Trigonal Sc2CdGa3 from first principles

This crystal was derived from Sc2AuGa3 (P3m1; itself a constructed crystal) by replacing Au by Cd.

Structure relaxed by r2SCAN in a DFT program. Relaxed separately: the hybrid HSE06.

Computing times, on virtual CPUs of a shared Intel Xeon server
Method | k-points | One run
r2SCAN | 10×10×6 | 2.3 min on 1 CPU
r2SCAN+SOC | 10×10×6 | 1.9 min on 2 CPUs
HSE06 | 8×8×5 | 79 s on 4 CPUs
One run is the wall time to compute the 6-atom cell from scratch, at fixed geometry with those k-points, plus any analysis of its bands, orbitals and charges, which differs between methods.

The plasma energy is the unscreened one, from the bands' slopes on the Fermi surface, which was sampled on a fine grid of its own, and not on the k-mesh. It is not the plasmon's energy, which is shifted by transitions between bands. Among metals that have been measured, Drude fits to optical data mostly come within 10% of such values for simple and noble metals. They are up to about 40% lower for transition metals and their compounds, and lower still for strongly correlated ones. The mean over directions is a root mean square, and can be far from the value in any one direction: here the values in the basal plane and along c differ by a factor of up to 1.9. The resistivity is only the part that phonons cause in a perfect, ordered crystal, by the Boltzmann equation with harmonic phonons and no thermal expansion. In tests, half of 74 compounds measured 1.1 to 2 times r2SCAN's value, or 1.2 to 2.1 times PBEsol's, in part from their defects. A quarter measured more, carbides often several times as much, and a few about a third less than was computed. The mean over directions is the inverse of the mean conductivity, and is near a polycrystal's value. HSE06 tends to make a metal's bands too wide and its moments too large, so a GGA is often nearer to measurement.

The crystal is trigonal, P3m1 (No. 156), with a = 4.416 Å, c = 6.650 Å. Its sites are Sc 1a (0, 0, 0.982), 1a (0, 0, 0.490); Ga 1b (1/3, 2/3, 0.769), 1c (2/3, 1/3, 0.284), 1c (2/3, 1/3, 0.705); Cd 1b (1/3, 2/3, 0.205).

At 0 K, r2SCAN finds no imaginary vibration in a supercell of 192 atoms.

Property | r2SCAN | HSE06
Formation energy (eV/atom) | −0.536 | −0.524
Volume per atom (Å³) | 18.72 | 18.88
Resistivity from phonons at 300 K (mean over directions), in μΩ cm | 50.8 | n/a
Drude plasma energy (mean over directions), in eV | 3.33 | n/a

It has no band gap in r2SCAN, and the states at the Fermi level are mainly Sc d. It has none in HSE06 either.